Relaxed surfaces of Ni5BeB2 (I4/mcm)

Miller indices refer to the conventional cell with roughly a = 5.4 Å, c = 9.7 Å. A slab's termination, or an adsorbate's site, needn't be the most stable one. Unless it was free, the lattice is the bulk crystal's, which may come from another functional.

A (114) slab with Cl added as an adsorbate (20 B, 10 Be, 1 Cl and 50 Ni atoms), relaxed in r2SCAN with the first 42 atoms held:
81
Lattice="7.6123 0 0 3.8062 9.0091 0 0 0 24.1583" pbc="T T F"
Ni 5.785 1.994 6.074
B 5.572 4.003 6.348
Ni 9.707 6.551 6.494
Ni 3.195 0.799 6.724
Ni 0.536 0.99 6.691
Ni 3.803 3.132 6.677
Ni 7.578 3.46 6.696
Be 7.657 7.551 6.714
Be 3.901 7.776 6.749
B 8.26 5.409 6.817
Ni 4.192 5.432 6.914
B 1.895 2.414 7.093
Ni 6.455 5.624 7.056
Ni 9.524 8.8 7.314
Ni 2.015 4.347 7.609
B 4.739 1.59 7.72
B 6.657 1.648 7.786
Ni 5.71 7.787 7.908
B 1.887 0.828 8.22
Ni 5.668 3.399 8.334
Ni 8.273 6.602 8.614
Be 7.59 4.513 8.713
Ni 3.227 6.704 8.679
Ni 7.61 0.021 8.806
Be 3.819 4.505 8.837
Ni 7.643 8.941 8.823
Ni 3.179 2.311 8.906
Ni 8.258 2.37 8.873
B 9.517 8.194 9.309
Ni 5.693 5.634 9.396
Ni 5.693 1.265 9.593
B 4.784 7.43 9.812
B 6.67 7.404 9.804
Ni 9.5 4.506 10.025
Ni 1.911 0.217 10.236
B 9.522 6.587 10.299
Ni 4.433 3.445 10.707
Ni 6.966 3.474 10.664
Be 3.804 1.267 10.845
Be 7.615 1.31 10.813
Ni 3.806 5.793 10.829
Ni 7.612 5.793 10.829
Ni 8.264 8.11 10.987
Ni 10.795 8.135 10.95
Ni 1.899 2.364 11.414
B 5.688 4.999 11.368
Ni 5.717 7.079 11.626
B 2.83 4.155 11.846
B 8.554 4.185 11.853
Ni 5.741 1.311 12.055
B 5.7 3.397 12.349
Ni 9.534 5.951 12.261
Ni 0.616 0.269 12.745
Ni 3.147 0.2 12.761
Ni 7.59 2.66 12.833
Be 3.792 7.063 12.836
Ni 3.818 2.544 12.852
Be 7.631 7.079 12.925
Ni 4.358 4.862 13.013
Ni 6.92 4.996 13.057
Ni 9.568 8.189 13.321
B 1.918 1.747 13.419
Ni 1.939 3.788 13.737
B 4.762 0.936 13.85
B 6.679 1.008 13.941
Ni 5.594 7.252 14.035
Ni 5.706 2.786 14.325
B 1.904 0.165 14.545
Ni 8.777 5.977 14.56
Ni 3.415 6.2 14.806
B 6.977 6.192 14.788
Ni 3.261 1.574 14.942
Ni 8.236 1.8 14.93
Be 7.6 4.032 14.91
Ni 7.646 8.136 14.944
Ni 3.806 8.499 14.986
Be 3.674 3.794 15.1
Ni 5.585 5.041 15.245
B 9.633 7.618 15.297
Ni 5.614 0.604 15.579
Cl 4.006 4.818 16.815

A (114) slab with Cl added as an adsorbate (20 B, 10 Be, 1 Cl and 50 Ni atoms), relaxed in r2SCAN with the first 42 atoms held:
81
Lattice="7.6123 0 0 3.8062 9.0091 0 0 0 24.1583" pbc="T T F"
Ni 5.785 1.994 6.074
B 5.572 4.003 6.348
Ni 9.707 6.551 6.494
Ni 3.195 0.799 6.724
Ni 0.536 0.99 6.691
Ni 3.803 3.132 6.677
Ni 7.578 3.46 6.696
Be 7.657 7.551 6.714
Be 3.901 7.776 6.749
B 8.26 5.409 6.817
Ni 4.192 5.432 6.914
B 1.895 2.414 7.093
Ni 6.455 5.624 7.056
Ni 9.524 8.8 7.314
Ni 2.015 4.347 7.609
B 4.739 1.59 7.72
B 6.657 1.648 7.786
Ni 5.71 7.787 7.908
B 1.887 0.828 8.22
Ni 5.668 3.399 8.334
Ni 8.273 6.602 8.614
Be 7.59 4.513 8.713
Ni 3.227 6.704 8.679
Ni 7.61 0.021 8.806
Be 3.819 4.505 8.837
Ni 7.643 8.941 8.823
Ni 3.179 2.311 8.906
Ni 8.258 2.37 8.873
B 9.517 8.194 9.309
Ni 5.693 5.634 9.396
Ni 5.693 1.265 9.593
B 4.784 7.43 9.812
B 6.67 7.404 9.804
Ni 9.5 4.506 10.025
Ni 1.911 0.217 10.236
B 9.522 6.587 10.299
Ni 4.433 3.445 10.707
Ni 6.966 3.474 10.664
Be 3.804 1.267 10.845
Be 7.615 1.31 10.813
Ni 3.806 5.793 10.829
Ni 7.612 5.793 10.829
Ni 8.252 8.113 10.998
Ni 10.784 8.14 10.956
Ni 1.912 2.36 11.415
B 5.704 4.999 11.359
Ni 5.724 7.078 11.628
B 2.832 4.156 11.845
B 8.56 4.182 11.849
Ni 5.745 1.323 12.052
B 5.715 3.388 12.337
Ni 9.531 5.96 12.259
Ni 0.639 0.276 12.736
Ni 3.195 0.192 12.83
Ni 7.608 2.642 12.816
Be 3.783 7.089 12.828
Ni 3.806 2.538 12.889
Ni 4.393 4.878 12.972
Ni 6.955 4.974 13.045
Be 7.635 7.058 12.962
Ni 9.525 8.199 13.344
B 1.954 1.746 13.456
Ni 1.903 3.804 13.736
B 4.797 0.965 13.856
B 6.676 0.982 13.957
Ni 5.592 7.211 14.036
Ni 5.742 2.798 14.304
B 1.888 0.14 14.493
Ni 8.771 5.916 14.613
Ni 3.426 6.121 14.742
B 6.963 6.152 14.849
Ni 8.23 1.774 14.916
Be 3.717 3.782 14.878
Ni 3.795 8.443 14.95
Ni 3.289 1.528 15.049
Be 7.575 4.023 14.95
Ni 7.631 8.048 14.996
Ni 5.511 5.016 15.169
B 9.67 7.526 15.294
Ni 5.597 0.524 15.626
Cl 4.018 0.971 17.121

A (001) slab with B4Ni10 beyond the crystal's formula (12 B, 4 Be and 30 Ni atoms), relaxed in r2SCAN:
46
Lattice="5.3827 0 0 0 5.3827 0 0 0 26.3451" pbc="T T F"
Ni 1.796 0.895 7.054
Ni 4.487 1.796 7.054
Ni 0.895 3.587 7.054
Ni 3.587 4.487 7.054
B 3.371 0.68 8.3
B 0.68 2.012 8.3
B 4.703 3.371 8.3
B 2.012 4.703 8.3
Ni 0 0 8.359
Ni 2.691 2.691 8.359
Ni 1.816 0.876 9.738
Ni 4.507 1.816 9.738
Ni 0.876 3.567 9.738
Ni 3.567 4.507 9.738
Be 0 0 10.754
Be 2.691 2.691 10.754
Ni 3.588 0.896 11.818
Ni 0.896 1.795 11.818
Ni 4.486 3.588 11.818
Ni 1.795 4.486 11.818
Ni 0 0 13.173
B 2.018 0.673 13.173
B 4.709 2.018 13.173
Ni 2.691 2.691 13.173
B 0.673 3.365 13.173
B 3.365 4.709 13.173
Ni 3.588 0.896 14.527
Ni 0.896 1.795 14.527
Ni 4.486 3.588 14.527
Ni 1.795 4.486 14.527
Be 0 0 15.592
Be 2.691 2.691 15.592
Ni 1.816 0.876 16.608
Ni 4.507 1.816 16.608
Ni 0.876 3.567 16.608
Ni 3.567 4.507 16.608
Ni 0 0 17.986
B 3.371 0.68 18.045
B 0.68 2.012 18.045
Ni 2.691 2.691 17.986
B 4.703 3.371 18.045
B 2.012 4.703 18.045
Ni 1.796 0.895 19.291
Ni 4.487 1.796 19.291
Ni 0.895 3.587 19.291
Ni 3.587 4.487 19.291

A (001) slab with B4Ni10 beyond the crystal's formula (24 B, 10 Be and 60 Ni atoms), relaxed in r2SCAN:
94
Lattice="7.6123 0 0 0 7.6123 0 0 0 28.435" pbc="T T F"
Be 0 0 7.127
Ni 5.763 0.573 8.105
Ni 0.573 1.85 8.105
Ni 3.151 1.895 8.085
Ni 5.717 3.151 8.085
Ni 1.895 4.462 8.085
Ni 4.462 5.717 8.085
Ni 7.039 5.763 8.105
Ni 1.85 7.039 8.105
B 4.741 1.909 9.318
B 1.909 2.871 9.318
B 5.704 4.741 9.318
B 2.871 5.704 9.318
Ni 3.806 0 9.394
B 1.922 0.969 9.38
B 6.644 1.922 9.38
Ni 0 3.806 9.394
Ni 3.806 3.806 9.369
B 0.969 5.69 9.38
B 5.69 6.644 9.38
Ni 0 0 9.5
Ni 5.688 0.681 10.776
Ni 0.681 1.924 10.776
Ni 3.17 1.914 10.778
Ni 5.698 3.17 10.778
Ni 1.914 4.442 10.778
Ni 4.442 5.698 10.778
Ni 6.931 5.688 10.776
Ni 1.924 6.931 10.776
Be 0 0 11.805
Be 3.806 0 11.799
Be 0 3.806 11.799
Be 3.806 3.806 11.806
Ni 1.904 0.634 12.861
Ni 4.442 1.903 12.864
Ni 6.978 1.904 12.861
Ni 1.903 3.17 12.864
Ni 5.71 4.442 12.864
Ni 0.634 5.709 12.861
Ni 3.17 5.71 12.864
Ni 5.709 6.978 12.861
Ni 0 0 14.218
Ni 3.806 0 14.218
B 5.709 0.952 14.218
B 0.952 1.903 14.218
B 2.856 1.904 14.218
B 5.708 2.856 14.218
Ni 0 3.806 14.218
Ni 3.806 3.806 14.218
B 1.904 4.756 14.218
B 4.756 5.708 14.218
B 6.66 5.709 14.218
B 1.903 6.66 14.218
Ni 1.904 0.634 15.574
Ni 4.442 1.903 15.571
Ni 6.978 1.904 15.574
Ni 1.903 3.17 15.571
Ni 5.71 4.442 15.571
Ni 0.634 5.709 15.574
Ni 3.17 5.71 15.571
Ni 5.709 6.978 15.574
Be 0 0 16.63
Be 3.806 0 16.636
Be 0 3.806 16.636
Be 3.806 3.806 16.629
Ni 5.688 0.681 17.659
Ni 0.681 1.924 17.659
Ni 3.17 1.914 17.657
Ni 5.698 3.17 17.657
Ni 1.914 4.442 17.657
Ni 4.442 5.698 17.657
Ni 6.931 5.688 17.659
Ni 1.924 6.931 17.659
Ni 0 0 18.935
Ni 3.806 0 19.041
Ni 0 3.806 19.041
B 1.922 0.969 19.055
B 4.741 1.909 19.117
B 6.644 1.922 19.055
B 1.909 2.871 19.117
Ni 3.806 3.806 19.066
B 5.704 4.741 19.117
B 0.969 5.69 19.055
B 2.871 5.704 19.117
B 5.69 6.644 19.055
Ni 5.763 0.573 20.33
Ni 0.573 1.85 20.33
Ni 3.151 1.895 20.35
Ni 5.717 3.151 20.35
Ni 1.895 4.462 20.35
Ni 4.462 5.717 20.35
Ni 7.039 5.763 20.33
Ni 1.85 7.039 20.33
Be 0 0 21.308

A (001) slab (24 B, 12 Be and 60 Ni atoms), relaxed in r2SCAN:
96
Lattice="7.6123 0 0 0 7.6123 0 0 0 28.435" pbc="T T F"
Be 0 0 7.136
Be 3.806 0 7.136
Ni 1.903 0.53 8.079
Ni 4.381 1.861 8.095
Ni 7.037 1.861 8.095
Ni 1.903 3.136 8.078
Ni 5.709 4.476 8.078
Ni 0.575 5.751 8.095
Ni 3.231 5.751 8.095
Ni 5.709 7.082 8.079
B 5.709 2.878 9.293
B 1.903 4.734 9.293
B 5.709 0.992 9.395
B 0.963 1.923 9.362
B 2.843 1.923 9.362
Ni 0 3.806 9.376
Ni 3.806 3.806 9.376
B 4.769 5.689 9.362
B 6.649 5.689 9.362
B 1.903 6.62 9.395
Ni 0 0 9.471
Ni 3.806 0 9.471
Ni 1.903 0.682 10.768
Ni 4.46 1.926 10.771
Ni 6.959 1.926 10.771
Ni 1.903 3.184 10.779
Ni 5.709 4.429 10.779
Ni 0.654 5.686 10.771
Ni 3.152 5.686 10.771
Ni 5.709 6.931 10.768
Be 0 0 11.806
Be 3.806 0 11.806
Be 0 3.806 11.805
Be 3.806 3.806 11.805
Ni 5.709 0.632 12.86
Ni 0.633 1.902 12.861
Ni 3.173 1.902 12.861
Ni 5.709 3.17 12.863
Ni 1.903 4.443 12.863
Ni 4.44 5.71 12.861
Ni 6.979 5.71 12.861
Ni 1.903 6.981 12.86
Ni 0 0 14.218
Ni 3.806 0 14.218
B 1.903 0.954 14.218
B 4.758 1.905 14.218
B 6.661 1.905 14.218
B 1.903 2.857 14.218
Ni 0 3.806 14.218
Ni 3.806 3.806 14.218
B 5.709 4.755 14.218
B 0.952 5.707 14.218
B 2.854 5.707 14.218
B 5.709 6.658 14.218
Ni 5.709 0.632 15.575
Ni 0.633 1.902 15.574
Ni 3.173 1.902 15.574
Ni 5.709 3.17 15.572
Ni 1.903 4.443 15.572
Ni 4.44 5.71 15.574
Ni 6.979 5.71 15.574
Ni 1.903 6.981 15.575
Be 0 0 16.629
Be 3.806 0 16.629
Be 0 3.806 16.63
Be 3.806 3.806 16.63
Ni 1.903 0.682 17.667
Ni 4.46 1.926 17.664
Ni 6.959 1.926 17.664
Ni 1.903 3.184 17.656
Ni 5.709 4.429 17.656
Ni 0.654 5.686 17.664
Ni 3.152 5.686 17.664
Ni 5.709 6.931 17.667
Ni 0 0 18.964
Ni 3.806 0 18.964
B 5.709 0.992 19.04
B 1.903 6.62 19.04
B 0.963 1.923 19.073
B 2.843 1.923 19.073
B 5.709 2.878 19.142
Ni 0 3.806 19.059
Ni 3.806 3.806 19.059
B 1.903 4.734 19.142
B 4.769 5.689 19.073
B 6.649 5.689 19.073
Ni 4.381 1.861 20.34
Ni 7.037 1.861 20.34
Ni 0.575 5.751 20.34
Ni 3.231 5.751 20.34
Ni 1.903 0.53 20.356
Ni 1.903 3.136 20.357
Ni 5.709 4.476 20.357
Ni 5.709 7.082 20.356
Be 0 0 21.299
Be 3.806 0 21.299

A (001) slab with B4Ni8 beyond the crystal's formula (24 B, 10 Be and 58 Ni atoms), relaxed in r2SCAN:
92
Lattice="7.6123 0 0 0 7.6123 0 0 0 28.435" pbc="T T F"
Ni 5.678 0.633 8.103
Ni 0.62 1.906 8.123
Ni 3.176 1.906 8.102
Ni 5.677 3.179 8.103
Ni 1.939 4.433 8.094
Ni 4.545 5.712 8.14
Ni 1.939 6.992 8.094
Be 7.005 5.713 8.225
B 1.895 0.949 9.34
B 6.651 1.906 9.323
B 1.895 2.864 9.34
Ni 7.598 3.876 9.341
B 2.883 5.712 9.337
Ni 7.597 7.548 9.342
Ni 3.802 0.007 9.424
B 4.743 1.906 9.351
Ni 3.802 3.805 9.424
B 5.692 4.728 9.406
B 0.999 5.712 9.355
B 5.692 6.696 9.407
Ni 0.62 1.906 10.743
Ni 5.727 0.669 10.783
Ni 3.112 1.905 10.792
Ni 5.728 3.143 10.782
Ni 1.895 4.461 10.783
Ni 4.444 5.712 10.804
Ni 6.946 5.711 10.762
Ni 1.896 6.963 10.783
Be 0 0 11.793
Be 3.805 0.009 11.801
Be 0.001 3.809 11.794
Be 3.805 3.8 11.801
Ni 1.899 0.636 12.865
Ni 4.451 1.904 12.86
Ni 6.986 1.904 12.86
Ni 1.899 3.171 12.864
Ni 5.709 4.443 12.864
Ni 0.627 5.71 12.86
Ni 3.159 5.71 12.869
Ni 5.709 6.977 12.863
Ni 0 0 14.218
Ni 3.806 0 14.218
B 5.714 0.951 14.216
B 0.953 1.903 14.22
B 2.861 1.903 14.216
B 5.714 2.855 14.217
Ni 0 3.806 14.218
Ni 3.806 3.806 14.218
B 1.898 4.757 14.218
B 4.751 5.709 14.219
B 6.66 5.709 14.215
B 1.898 6.662 14.219
Ni 1.903 0.635 15.572
Ni 4.453 1.902 15.566
Ni 6.986 1.902 15.575
Ni 1.903 3.17 15.571
Ni 5.713 4.442 15.571
Ni 0.627 5.708 15.575
Ni 3.162 5.708 15.575
Ni 5.713 6.976 15.57
Be 0 0 16.642
Be -0.001 3.803 16.642
Be 3.807 3.812 16.634
Be 3.807 7.603 16.634
Ni 3.169 1.901 17.631
Ni 4.5 5.707 17.643
Ni 5.717 0.649 17.652
Ni 0.667 1.901 17.673
Ni 5.717 3.151 17.652
Ni 1.885 4.469 17.653
Ni 6.993 5.707 17.692
Ni 1.885 6.944 17.652
B 1.92 0.916 19.028
B 1.92 2.884 19.029
Ni 3.811 3.807 19.011
Ni 3.81 7.606 19.011
Ni 0.015 0.064 19.093
B 4.73 1.9 19.098
B 6.613 1.9 19.08
Ni 0.015 3.736 19.094
B 5.717 4.749 19.095
B 0.961 5.706 19.112
B 2.87 5.706 19.084
B 5.717 6.663 19.095
Be 0.608 1.899 20.21
Ni 5.674 0.621 20.341
Ni 3.067 1.9 20.295
Ni 5.673 3.179 20.341
Ni 1.935 4.433 20.332
Ni 4.436 5.706 20.333
Ni 6.993 5.706 20.312
Ni 1.935 6.979 20.332

A (001) slab with B2BeNi3 beyond the crystal's formula (24 B, 12 Be and 58 Ni atoms), relaxed in r2SCAN:
94
Lattice="7.6123 0 0 0 7.6123 0 0 0 28.435" pbc="T T F"
Be 0.014 7.607 7.134
Ni 1.841 0.554 8.119
Ni 7.044 1.847 8.105
Ni 4.427 1.901 8.11
Ni 1.857 3.14 8.089
Ni 5.756 4.447 8.079
Ni 0.638 5.765 8.141
Ni 5.799 7.03 8.107
Be 3.179 5.75 8.211
B 2.849 1.907 9.304
B 5.693 2.866 9.304
Ni 3.78 3.889 9.29
B 4.792 5.699 9.337
Ni 3.805 7.545 9.346
B 5.674 0.97 9.368
B 0.959 1.917 9.393
Ni 7.609 3.798 9.414
B 1.884 4.729 9.358
B 6.657 5.681 9.386
B 1.893 6.655 9.445
Ni 7.611 0.009 9.52
Ni 4.398 1.929 10.737
Ni 1.945 0.68 10.775
Ni 6.897 1.921 10.785
Ni 1.934 3.171 10.775
Ni 5.683 4.42 10.774
Ni 0.644 5.687 10.802
Ni 3.158 5.696 10.765
Ni 5.691 6.939 10.782
Be 0.001 0.008 11.81
Be 3.811 0 11.789
Be 3.803 3.81 11.805
Be 7.609 3.795 11.799
Ni 5.705 0.635 12.864
Ni 0.644 1.904 12.856
Ni 3.181 1.902 12.859
Ni 5.706 3.172 12.865
Ni 1.9 4.441 12.863
Ni 4.432 5.711 12.861
Ni 6.966 5.707 12.87
Ni 1.905 6.978 12.861
Ni 0 0 14.218
Ni 3.806 0 14.218
B 1.909 0.952 14.215
B 4.759 1.905 14.22
B 6.666 1.904 14.216
B 1.91 2.855 14.215
Ni 0 3.806 14.218
Ni 3.806 3.806 14.218
B 5.702 4.757 14.22
B 0.947 5.708 14.219
B 2.853 5.707 14.215
B 5.703 6.66 14.22
Ni 5.708 0.635 15.574
Ni 0.646 1.905 15.565
Ni 3.18 1.901 15.574
Ni 5.713 3.172 15.572
Ni 1.906 4.441 15.57
Ni 4.431 5.711 15.576
Ni 6.968 5.709 15.579
Ni 1.907 6.977 15.571
Be 3.801 0 16.646
Be 0.003 3.817 16.636
Be 3.809 3.803 16.63
Be -0.001 7.605 16.625
Ni 6.968 1.925 17.633
Ni 0.716 5.692 17.65
Ni 1.921 0.673 17.653
Ni 4.454 1.917 17.67
Ni 1.929 3.192 17.661
Ni 5.678 4.441 17.66
Ni 3.215 5.683 17.698
Ni 5.668 6.932 17.66
Ni 0.001 7.603 18.915
B 5.719 0.957 18.99
B 0.955 1.932 19.049
Ni 0.004 3.814 19.021
B 6.653 5.695 19.042
Ni 3.807 0.067 19.089
B 2.821 1.914 19.098
B 5.729 2.883 19.077
Ni 3.832 3.723 19.145
B 1.919 4.746 19.131
B 4.763 5.705 19.131
B 1.938 6.643 19.067
Be 4.434 1.862 20.225
Ni 1.813 0.582 20.328
Ni 6.975 1.847 20.294
Ni 5.756 4.473 20.346
Ni 3.185 5.711 20.325
Ni 0.568 5.766 20.33
Ni 5.772 7.058 20.316
Ni 1.856 3.165 20.356
Be 7.599 0.005 21.301

A (001) slab with B8Ni18 beyond the crystal's formula (24 B, 8 Be and 58 Ni atoms), relaxed in r2SCAN:
90
Lattice="7.6123 0 0 0 7.6123 0 0 0 26.3451" pbc="T T F"
Ni 5.653 0.657 7.081
Ni 0.62 1.903 7.081
Ni 3.178 1.903 7.068
Ni 5.653 3.149 7.081
Ni 1.968 4.441 7.066
Ni 4.462 5.709 7.126
Ni 1.968 6.977 7.066
B 1.892 0.941 8.302
B 6.659 1.903 8.285
B 1.892 2.865 8.302
Ni 7.592 3.89 8.287
B 5.728 4.756 8.322
B 0.939 5.709 8.261
B 2.874 5.709 8.336
B 5.728 6.662 8.322
Ni 7.592 7.528 8.287
Ni 3.81 0.008 8.407
B 4.727 1.903 8.356
Ni 3.81 3.798 8.407
Ni 5.745 0.658 9.737
Ni 0.602 1.903 9.695
Ni 5.745 3.148 9.737
Ni 1.882 4.464 9.732
Ni 6.954 5.709 9.693
Ni 1.882 6.955 9.732
Ni 3.088 1.903 9.764
Ni 4.478 5.709 9.769
Be 3.804 0.005 10.759
Be 0.003 3.807 10.753
Be 3.804 3.801 10.759
Be 0.003 7.612 10.753
Ni 1.899 0.634 11.82
Ni 4.452 1.903 11.815
Ni 6.989 1.903 11.813
Ni 1.899 3.172 11.82
Ni 5.711 4.441 11.817
Ni 0.623 5.709 11.809
Ni 3.153 5.709 11.821
Ni 5.711 6.977 11.817
Ni 0 0 13.173
Ni 3.806 0 13.173
B 5.718 0.952 13.171
B 0.953 1.903 13.174
B 2.862 1.903 13.172
B 5.718 2.854 13.171
Ni 0 3.806 13.173
Ni 3.806 3.806 13.173
B 1.895 4.758 13.174
B 4.75 5.709 13.173
B 6.659 5.709 13.171
B 1.895 6.661 13.174
Ni 1.901 0.635 14.528
Ni 4.459 1.903 14.524
Ni 6.99 1.903 14.536
Ni 1.901 3.171 14.528
Ni 5.713 4.441 14.525
Ni 0.624 5.709 14.532
Ni 3.16 5.709 14.53
Ni 5.713 6.978 14.525
Be 7.61 0.001 15.592
Be 3.808 3.811 15.586
Be 7.61 3.805 15.592
Be 3.808 7.607 15.586
Ni 5.73 0.657 16.613
Ni 3.134 1.903 16.576
Ni 5.73 3.149 16.613
Ni 1.867 4.464 16.608
Ni 4.525 5.709 16.582
Ni 7.01 5.709 16.65
Ni 1.867 6.955 16.608
Ni 0.658 1.903 16.652
Ni 3.803 3.814 17.938
Ni 3.803 7.604 17.938
B 1.884 0.95 18.023
B 4.739 1.903 18.009
B 1.884 2.856 18.023
B 5.72 4.747 18.043
B 2.886 5.709 17.989
B 5.72 6.671 18.043
Ni 0.02 0.084 18.058
B 6.673 1.903 18.084
Ni 0.02 3.722 18.058
B 0.953 5.709 18.06
Ni 3.15 1.903 19.219
Ni 5.644 0.635 19.279
Ni 5.644 3.171 19.279
Ni 1.96 4.463 19.264
Ni 4.435 5.709 19.277
Ni 6.993 5.709 19.264
Ni 1.96 6.955 19.264

A (001) slab with Be2 beyond the crystal's formula (24 B, 14 Be and 60 Ni atoms), relaxed in r2SCAN:
98
Lattice="7.6123 0 0 0 7.6123 0 0 0 28.435" pbc="T T F"
Be 0 0 7.134
Be 0 3.806 7.134
Be 3.806 3.806 7.134
Ni 1.868 0.591 8.078
Ni 4.397 1.938 8.078
Ni 7.074 1.899 8.066
Ni 1.907 3.267 8.066
Ni 5.705 4.345 8.066
Ni 0.539 5.714 8.066
Ni 3.216 5.674 8.078
Ni 5.745 7.022 8.078
B 5.693 0.957 9.338
B 2.849 1.887 9.338
B 4.764 5.725 9.338
B 1.919 6.655 9.338
Ni 0 0 9.449
Ni 3.806 0 9.373
B 0.984 1.9 9.376
B 5.706 2.822 9.376
Ni 0 3.806 9.446
Ni 3.806 3.806 9.449
B 1.906 4.79 9.376
B 6.628 5.712 9.376
Ni 1.916 0.637 10.77
Ni 4.443 1.89 10.77
Ni 6.955 1.899 10.762
Ni 1.907 3.148 10.762
Ni 5.705 4.464 10.762
Ni 0.658 5.713 10.762
Ni 3.17 5.722 10.77
Ni 5.696 6.976 10.77
Be 0 0 11.808
Be 3.806 0 11.805
Be 0 3.806 11.806
Be 3.806 3.806 11.808
Ni 5.71 0.635 12.858
Ni 0.633 1.904 12.857
Ni 3.171 1.904 12.858
Ni 5.71 3.174 12.857
Ni 1.902 4.439 12.857
Ni 4.441 5.709 12.858
Ni 6.98 5.709 12.857
Ni 1.903 6.977 12.858
Ni 0 0 14.218
Ni 3.806 0 14.218
B 1.904 0.95 14.218
B 4.756 1.902 14.218
B 6.659 1.902 14.218
B 1.905 2.853 14.218
Ni 0 3.806 14.218
Ni 3.806 3.806 14.218
B 5.708 4.759 14.218
B 0.953 5.711 14.218
B 2.856 5.71 14.218
B 5.708 6.662 14.218
Ni 5.71 0.635 15.577
Ni 0.633 1.904 15.578
Ni 3.171 1.904 15.577
Ni 5.71 3.174 15.578
Ni 1.902 4.439 15.578
Ni 4.441 5.709 15.577
Ni 6.98 5.709 15.578
Ni 1.903 6.977 15.577
Be 0 0 16.627
Be 3.806 0 16.63
Be 0 3.806 16.629
Be 3.806 3.806 16.627
Ni 1.916 0.637 17.665
Ni 4.443 1.89 17.665
Ni 6.955 1.899 17.673
Ni 1.907 3.148 17.673
Ni 5.705 4.464 17.673
Ni 0.658 5.713 17.673
Ni 3.17 5.722 17.665
Ni 5.696 6.976 17.665
Ni 0 0 18.986
Ni 0 3.806 18.989
Ni 3.806 3.806 18.986
Ni 3.806 0 19.062
B 5.693 0.957 19.097
B 0.984 1.9 19.059
B 2.849 1.887 19.097
B 5.706 2.822 19.059
B 1.906 4.79 19.059
B 4.764 5.725 19.097
B 6.628 5.712 19.059
B 1.919 6.655 19.097
Ni 1.868 0.591 20.357
Ni 4.397 1.938 20.357
Ni 7.074 1.899 20.369
Ni 1.907 3.267 20.369
Ni 5.705 4.345 20.369
Ni 0.539 5.714 20.369
Ni 3.216 5.674 20.357
Ni 5.745 7.022 20.357
Be 0 0 21.301
Be 0 3.806 21.301
Be 3.806 3.806 21.301

A (001) slab with B2Ni10 beyond the crystal's formula (22 B, 10 Be and 60 Ni atoms), relaxed in r2SCAN:
92
Lattice="5.3827 0 0 0 10.7655 0 0 0 28.435" pbc="T T F"
Be 5.344 10.698 7.226
Ni 1.734 0.836 8.146
Ni 4.498 1.724 8.12
Ni 0.897 3.559 8.11
Ni 3.585 4.497 8.109
Ni 1.795 6.294 8.106
Ni 4.532 7.238 8.122
Ni 0.957 9.061 8.19
Ni 3.532 9.917 8.161
B 4.712 3.378 9.347
B 2.012 4.708 9.332
B 3.382 6.093 9.327
B 3.349 0.671 9.41
B 0.701 1.997 9.388
Ni 2.704 2.68 9.399
Ni 0.006 5.388 9.388
B 0.703 7.423 9.378
Ni 2.703 8.065 9.436
B 4.69 8.785 9.403
Ni 5.365 10.752 9.504
Ni 1.834 0.892 10.788
Ni 4.519 1.849 10.794
Ni 0.892 3.588 10.78
Ni 3.574 4.514 10.778
Ni 1.816 6.237 10.794
Ni 4.508 7.169 10.798
Ni 0.844 8.895 10.826
Ni 3.527 9.904 10.803
Be 2.689 2.691 11.8
Be 0.002 5.375 11.809
Be 2.687 8.077 11.79
Be 0 10.757 11.794
Ni 1.8 9.882 12.845
Ni 3.591 0.896 12.868
Ni 0.896 1.795 12.867
Ni 4.484 3.587 12.865
Ni 1.796 4.478 12.871
Ni 3.584 6.279 12.868
Ni 0.895 7.174 12.867
Ni 4.484 8.968 12.865
Ni 0 0 14.218
B 2.019 0.674 14.218
B 4.711 2.017 14.222
Ni 2.696 2.686 14.225
B 0.674 3.363 14.22
B 3.367 4.71 14.217
Ni 0 5.383 14.218
B 2.016 6.056 14.218
B 4.709 7.402 14.215
Ni 2.687 8.08 14.21
B 0.672 8.749 14.213
B 3.364 10.091 14.217
Ni 3.583 0.883 15.59
Ni 0.899 1.798 15.57
Ni 4.487 3.592 15.568
Ni 1.799 4.487 15.567
Ni 3.587 6.287 15.564
Ni 0.898 7.178 15.57
Ni 4.487 8.971 15.568
Ni 1.792 9.87 15.567
Be 0 0.009 16.641
Be 2.696 2.689 16.645
Be 5.381 5.39 16.626
Be 2.694 8.074 16.635
Ni 1.855 0.861 17.632
Ni 4.539 1.87 17.609
Ni 0.874 3.597 17.637
Ni 3.567 4.528 17.641
Ni 0.864 8.917 17.641
Ni 3.549 9.874 17.647
Ni 1.809 6.251 17.657
Ni 4.491 7.178 17.655
Ni 0.017 0.014 18.931
B 0.692 1.981 19.032
Ni 2.679 2.7 18.999
Ni 5.377 5.377 19.047
Ni 2.678 8.085 19.036
B 4.682 8.768 19.047
B 2.033 10.094 19.025
B 4.68 3.343 19.057
B 2.001 4.672 19.108
B 3.371 6.058 19.103
B 0.671 7.387 19.088
Ni 4.425 1.704 20.245
Ni 1.851 0.849 20.274
Ni 0.851 3.527 20.313
Ni 3.588 4.471 20.329
Ni 1.798 6.268 20.326
Ni 4.486 7.207 20.325
Ni 0.885 9.041 20.315
Ni 3.649 9.93 20.289
Be 0.039 0.067 21.209
